Relaxed structures: Pm-3m Fe4N(110) on R-3c LaAlO3(10-14)

2 cells of Fe4N(110) on 1 of LaAlO3(10-14), with [1-10] along [1-210]; the film is strained by −0.2% and −0.3% in the plane and +0.2% along its normal. The learned potential PET-MAD placed the film on the substrate, for up to three pairs of terminations. DFT then relaxed up to 6 Å on each side of the interface, with the rest of the substrate held and the rest of the film rigid, and the same atoms of each slab alone.

The interface (14 Al, 40 Fe, 14 La, 10 N and 42 O atoms), relaxed in r2SCAN+rVV10:
120
Lattice="5.3496 0 0 0 7.5583 0 0 0 44.8" pbc="T T F"
O 4.331 3.742 6.525
O 4.316 7.544 6.569
O 2.484 1.871 7.433
La 5.292 1.87 7.526
O 2.603 5.635 7.492
La 5.268 5.641 7.49
Al 2.841 3.738 7.615
Al 2.821 7.549 7.637
O 1.249 7.492 8.714
O 1.307 3.794 8.791
O 3.935 3.668 9.041
O 3.873 0.053 9.108
Al 5.344 3.751 10.231
La 2.647 5.626 10.229
O 5.26 5.645 10.212
Al 0.007 7.535 10.23
O 0.126 1.863 10.251
La 2.646 1.879 10.276
O 1.434 7.44 11.472
O 4.011 3.67 11.586
O 1.331 3.849 11.575
O 4.123 0.06 11.693
La 0 1.868 12.906
O 2.524 1.868 12.906
Al 2.675 3.758 12.906
La 0 5.647 12.906
O 2.825 5.647 12.906
Al 2.675 7.537 12.906
O 4.087 3.655 14.166
O 1.262 7.434 14.166
O 3.937 0.089 14.316
O 1.413 3.868 14.316
O 0.15 1.875 15.576
La 2.675 1.875 15.576
Al 0 3.765 15.576
La 2.675 5.654 15.576
O 5.199 5.654 15.576
Al 0 7.544 15.576
O 3.937 3.662 16.836
O 1.413 7.441 16.836
O 4.087 0.096 16.986
O 1.262 3.875 16.986
La 0 1.882 18.245
O 2.524 1.882 18.245
Al 2.675 3.772 18.245
La 0 5.662 18.245
O 2.825 5.662 18.245
Al 2.675 7.551 18.245
O 4.117 3.68 19.472
O 3.99 0.09 19.595
O 1.32 7.461 19.579
O 1.441 3.867 19.7
O 0.129 1.888 20.915
La 2.656 1.875 20.891
Al 5.339 3.777 20.925
La 2.659 5.685 20.924
O 5.243 5.663 20.912
Al 5.328 7.555 20.925
O 3.872 3.705 22.075
O 3.958 0.074 22.171
O 1.257 7.491 22.371
O 1.169 3.842 22.469
Al 2.738 0.008 23.512
O 2.517 1.891 23.524
Al 2.73 3.772 23.483
O 2.676 5.668 23.514
La 5.323 1.882 23.651
La 5.301 5.681 23.688
O 4.127 0.03 24.732
O 4.128 3.749 24.687
N 0.695 1.894 26.199
N 0.696 5.664 26.185
Fe 0.93 0 26.356
Fe 0.944 3.779 26.374
Fe 3.487 0.006 26.479
Fe 3.507 3.773 26.459
Fe 2.065 1.89 27.508
Fe 2.061 5.668 27.504
Fe 4.751 1.89 27.629
Fe 4.744 5.669 27.618
N 3.306 1.889 28.945
Fe 0.616 3.782 28.929
N 3.306 5.669 28.941
Fe 0.618 7.555 28.931
Fe 3.278 -0.001 28.973
Fe 3.279 3.78 28.958
Fe 1.882 1.894 30.245
Fe 1.884 5.664 30.246
Fe 4.566 1.893 30.324
Fe 4.566 5.665 30.321
Fe 0.569 0 31.629
Fe 3.244 0 31.629
N 0.569 1.889 31.629
Fe 0.569 3.779 31.629
Fe 3.244 3.779 31.629
N 0.569 5.668 31.629
Fe 1.906 1.889 32.972
Fe 4.581 1.889 32.972
Fe 1.906 5.668 32.972
Fe 4.581 5.668 32.972
Fe 0.569 0 34.315
Fe 3.244 0 34.315
N 3.244 1.889 34.315
Fe 0.569 3.779 34.315
Fe 3.244 3.779 34.315
N 3.244 5.668 34.315
Fe 1.906 1.889 35.658
Fe 4.581 1.889 35.658
Fe 1.906 5.668 35.658
Fe 4.581 5.668 35.658
Fe 0.569 0 37.001
Fe 3.244 0 37.001
N 0.569 1.889 37.001
Fe 0.569 3.779 37.001
Fe 3.244 3.779 37.001
N 0.569 5.668 37.001
Fe 1.906 1.889 38.344
Fe 4.581 1.889 38.344
Fe 1.906 5.668 38.344
Fe 4.581 5.668 38.344

The strained slab of Pm-3m Fe4N(110) alone (40 Fe and 10 N atoms), relaxed in r2SCAN+rVV10:
50
Lattice="5.3496 0 0 0 7.5583 0 0 0 25.6" pbc="T T F"
N 0.426 1.892 6.702
N 0.426 5.671 6.702
Fe 0.258 0.003 6.781
Fe 0.259 3.782 6.781
Fe 3.005 0.003 7.139
Fe 3.005 3.782 7.139
Fe 4.406 1.892 8.014
Fe 4.406 5.671 8.014
Fe 1.706 1.892 8.099
Fe 1.706 5.671 8.099
Fe 0.447 0.002 9.377
N 3.11 1.892 9.444
Fe 0.447 3.781 9.377
N 3.11 5.671 9.444
Fe 3.129 0.002 9.489
Fe 3.129 3.782 9.489
Fe 1.799 1.892 10.805
Fe 4.487 1.892 10.757
Fe 1.799 5.671 10.805
Fe 4.488 5.671 10.757
Fe 0.449 0.002 12.129
Fe 3.124 0.002 12.129
N 0.449 1.892 12.129
Fe 0.449 3.781 12.129
Fe 3.124 3.781 12.129
N 0.449 5.671 12.129
Fe 1.786 1.892 13.472
Fe 4.461 1.892 13.472
Fe 1.786 5.671 13.472
Fe 4.461 5.671 13.472
Fe 0.449 0.002 14.815
Fe 3.124 0.002 14.815
N 3.124 1.892 14.815
Fe 0.449 3.781 14.815
Fe 3.124 3.781 14.815
N 3.124 5.671 14.815
Fe 1.786 1.892 16.158
Fe 4.461 1.892 16.158
Fe 1.786 5.671 16.158
Fe 4.461 5.671 16.158
Fe 0.449 0.002 17.501
Fe 3.124 0.002 17.501
N 0.449 1.892 17.501
Fe 0.449 3.781 17.501
Fe 3.124 3.781 17.501
N 0.449 5.671 17.501
Fe 1.786 1.892 18.844
Fe 4.461 1.892 18.844
Fe 1.786 5.671 18.844
Fe 4.461 5.671 18.844

The interface (14 Al, 40 Fe, 14 La, 10 N and 42 O atoms), relaxed in r2SCAN+rVV10:
120
Lattice="5.3496 0 0 0 7.5583 0 0 0 44.8" pbc="T T F"
O 4.331 3.742 6.532
O 4.316 7.544 6.576
O 2.484 1.871 7.44
La 5.292 1.87 7.533
O 2.603 5.635 7.5
La 5.268 5.641 7.498
Al 2.841 3.738 7.623
Al 2.821 7.549 7.645
O 1.249 7.492 8.722
O 1.307 3.794 8.798
O 3.935 3.668 9.049
O 3.873 0.053 9.116
Al 5.344 3.751 10.239
La 2.647 5.626 10.236
O 5.26 5.645 10.219
Al 0.007 7.535 10.238
O 0.126 1.863 10.258
La 2.646 1.879 10.283
O 1.434 7.44 11.48
O 4.011 3.67 11.593
O 1.331 3.849 11.583
O 4.123 0.06 11.7
La 0 1.868 12.914
O 2.524 1.868 12.914
Al 2.675 3.758 12.914
La 0 5.647 12.914
O 2.825 5.647 12.914
Al 2.675 7.537 12.914
O 4.087 3.655 14.174
O 1.262 7.434 14.174
O 3.937 0.089 14.324
O 1.413 3.868 14.324
O 0.15 1.875 15.584
La 2.675 1.875 15.584
Al 0 3.765 15.584
La 2.675 5.654 15.584
O 5.199 5.654 15.584
Al 0 7.544 15.584
O 3.937 3.662 16.843
O 1.413 7.441 16.843
O 4.087 0.096 16.994
O 1.262 3.875 16.994
La 0 1.882 18.253
O 2.524 1.882 18.253
Al 2.675 3.772 18.253
La 0 5.662 18.253
O 2.825 5.662 18.253
Al 2.675 7.551 18.253
O 4.108 3.674 19.49
O 3.987 0.096 19.606
O 1.317 7.46 19.58
O 1.433 3.869 19.698
O 0.138 1.887 20.937
La 2.67 1.88 20.9
Al 5.342 3.78 20.933
La 2.668 5.68 20.936
O 5.231 5.662 20.918
Al 5.331 7.55 20.93
O 3.894 3.697 22.113
O 3.979 0.083 22.198
O 1.176 3.864 22.446
O 1.259 7.472 22.357
Al 2.725 0.006 23.514
O 2.525 1.889 23.487
Al 2.711 3.773 23.506
O 2.729 5.668 23.491
La 0.001 1.885 23.623
La 5.327 5.679 23.701
O 4.111 3.734 24.746
O 4.095 0.049 24.782
Fe 2.794 0.011 26.242
Fe 2.803 3.772 26.228
Fe 5.205 3.757 26.347
Fe 5.201 0.026 26.361
N 1.369 0.001 27.429
N 1.376 3.782 27.417
Fe 1.389 1.892 27.502
Fe 1.371 5.669 27.478
Fe 4.038 1.893 27.593
Fe 4.036 5.669 27.558
Fe 2.696 3.791 28.833
Fe 2.695 7.55 28.839
Fe 0.1 0 28.888
Fe 0.101 3.782 28.88
N 4.051 0.001 30.177
Fe 1.399 1.892 30.197
Fe 4.065 1.892 30.202
N 4.052 3.781 30.174
Fe 1.393 5.669 30.195
Fe 4.062 5.669 30.199
Fe 0.04 0.001 31.518
Fe 2.715 0.001 31.518
Fe 0.04 3.78 31.518
Fe 2.715 3.78 31.518
N 1.377 0.001 32.861
Fe 1.377 1.891 32.861
Fe 4.052 1.891 32.861
N 1.377 3.78 32.861
Fe 1.377 5.67 32.861
Fe 4.052 5.67 32.861
Fe 0.04 0.001 34.204
Fe 2.715 0.001 34.204
Fe 0.04 3.78 34.204
Fe 2.715 3.78 34.204
N 4.052 0.001 35.547
Fe 1.377 1.891 35.547
Fe 4.052 1.891 35.547
N 4.052 3.78 35.547
Fe 1.377 5.67 35.547
Fe 4.052 5.67 35.547
Fe 0.04 0.001 36.89
Fe 2.715 0.001 36.89
Fe 0.04 3.78 36.89
Fe 2.715 3.78 36.89
N 1.377 0.001 38.233
Fe 1.377 1.891 38.233
Fe 4.052 1.891 38.233
N 1.377 3.78 38.233
Fe 1.377 5.67 38.233
Fe 4.052 5.67 38.233

The strained slab of Pm-3m Fe4N(110) alone (40 Fe and 10 N atoms), relaxed in r2SCAN+rVV10:
50
Lattice="5.3496 0 0 0 7.5583 0 0 0 25.6" pbc="T T F"
Fe 3.01 3.775 6.906
Fe 5.321 3.776 6.899
Fe 3.01 7.553 6.906
Fe 5.321 7.555 6.899
N 1.488 3.776 8.033
N 1.488 7.555 8.033
Fe 4.165 1.886 8.13
Fe 4.165 5.665 8.13
Fe 1.488 1.886 8.16
Fe 1.488 5.665 8.16
Fe 0.17 3.776 9.461
Fe 2.802 3.776 9.463
Fe 0.17 7.555 9.461
Fe 2.802 7.555 9.463
Fe 1.486 1.886 10.806
Fe 4.16 1.886 10.801
N 4.161 3.776 10.788
Fe 1.486 5.665 10.806
Fe 4.16 5.665 10.801
N 4.161 7.555 10.788
Fe 0.149 3.776 12.129
Fe 2.824 3.776 12.129
Fe 0.149 7.555 12.129
Fe 2.824 7.555 12.129
Fe 1.486 1.886 13.472
Fe 4.161 1.886 13.472
N 1.486 3.776 13.472
Fe 1.486 5.665 13.472
Fe 4.161 5.665 13.472
N 1.486 7.555 13.472
Fe 0.149 3.776 14.815
Fe 2.824 3.776 14.815
Fe 0.149 7.555 14.815
Fe 2.824 7.555 14.815
Fe 1.486 1.886 16.158
Fe 4.161 1.886 16.158
N 4.161 3.776 16.158
Fe 1.486 5.665 16.158
Fe 4.161 5.665 16.158
N 4.161 7.555 16.158
Fe 0.149 3.776 17.501
Fe 2.824 3.776 17.501
Fe 0.149 7.555 17.501
Fe 2.824 7.555 17.501
Fe 1.486 1.886 18.844
Fe 4.161 1.886 18.844
N 1.486 3.776 18.844
Fe 1.486 5.665 18.844
Fe 4.161 5.665 18.844
N 1.486 7.555 18.844

The interface (14 Al, 40 Fe, 14 La, 10 N and 42 O atoms), relaxed in r2SCAN+rVV10:
120
Lattice="5.3496 0 0 0 7.5583 0 0 0 44.8" pbc="T T F"
O 1.676 3.75 6.512
O 3.669 7.53 6.514
O 0.037 1.844 7.486
La 2.666 1.843 7.462
La 2.683 5.625 7.462
O 5.315 5.625 7.483
Al 0.211 3.741 7.603
Al 5.137 7.52 7.604
O 3.907 3.704 8.613
O 1.441 7.483 8.618
O 4.159 0.001 9.114
O 1.188 3.781 9.112
La 0.007 1.851 10.217
O 2.598 1.855 10.19
Al 2.676 3.744 10.195
O 2.753 5.633 10.191
La 5.341 5.63 10.217
Al 2.672 7.523 10.196
O 4.128 3.674 11.409
O 1.222 7.453 11.41
O 3.88 0.045 11.677
O 1.469 3.824 11.677
O 0.15 1.861 12.871
La 2.675 1.861 12.871
Al 0 3.75 12.871
La 2.675 5.64 12.871
O 5.199 5.64 12.871
Al 0 7.53 12.871
O 3.937 3.647 14.131
O 1.413 7.427 14.131
O 4.087 0.081 14.281
O 1.262 3.861 14.281
La 0 1.868 15.541
O 2.524 1.868 15.541
Al 2.675 3.758 15.541
La 0 5.647 15.541
O 2.825 5.647 15.541
Al 2.675 7.537 15.541
O 4.087 3.655 16.8
O 1.262 7.434 16.8
O 3.937 0.089 16.951
O 1.413 3.868 16.951
O 0.15 1.875 18.21
La 2.675 1.875 18.21
Al 0 3.765 18.21
La 2.675 5.654 18.21
O 5.199 5.654 18.21
Al 0 7.544 18.21
O 3.897 3.681 19.426
O 1.452 7.46 19.425
O 4.126 0.073 19.683
O 1.223 3.852 19.682
La 0.007 1.887 20.867
O 2.57 1.883 20.882
Al 2.688 3.772 20.893
O 2.78 5.662 20.883
La 5.342 5.667 20.867
Al 2.662 7.551 20.894
O 4.142 3.715 22.035
O 1.206 7.495 22.035
O 3.837 0.056 22.465
O 1.514 3.835 22.465
Al 5.273 3.778 23.435
Al 0.077 7.557 23.436
O 0.073 1.893 23.452
O 5.277 5.673 23.452
La 2.662 1.897 23.678
La 2.688 5.677 23.678
O 4.007 3.753 24.739
O 1.343 7.532 24.739
N 2.672 1.876 26.25
N 2.677 5.655 26.25
Fe 5.174 3.763 26.335
Fe 0.176 7.543 26.335
Fe 2.421 3.767 26.358
Fe 2.928 7.546 26.357
Fe 1.32 1.854 27.546
Fe 4.026 1.898 27.547
Fe 4.029 5.634 27.546
Fe 1.324 5.678 27.547
N 5.348 1.876 28.94
Fe 2.661 3.766 28.948
Fe 5.321 3.766 28.946
N 0.001 5.655 28.94
Fe 0.028 7.545 28.946
Fe 2.688 7.545 28.948
Fe 1.337 1.884 30.292
Fe 4.01 1.868 30.291
Fe 1.338 5.647 30.292
Fe 4.012 5.663 30.292
N 2.674 1.876 31.635
Fe 0 3.765 31.635
Fe 2.674 3.765 31.635
N 2.674 5.655 31.635
Fe 0 7.545 31.635
Fe 2.674 7.545 31.635
Fe 1.337 1.876 32.978
Fe 4.012 1.876 32.978
Fe 1.337 5.655 32.978
Fe 4.012 5.655 32.978
N 0 1.876 34.321
Fe 0 3.765 34.321
Fe 2.674 3.765 34.321
N 0 5.655 34.321
Fe 0 7.545 34.321
Fe 2.674 7.545 34.321
Fe 1.337 1.876 35.664
Fe 4.012 1.876 35.664
Fe 1.337 5.655 35.664
Fe 4.012 5.655 35.664
N 2.674 1.876 37.007
Fe 0 3.765 37.007
Fe 2.674 3.765 37.007
N 2.674 5.655 37.007
Fe 0 7.545 37.007
Fe 2.674 7.545 37.007
Fe 1.337 1.876 38.35
Fe 4.012 1.876 38.35
Fe 1.337 5.655 38.35
Fe 4.012 5.655 38.35
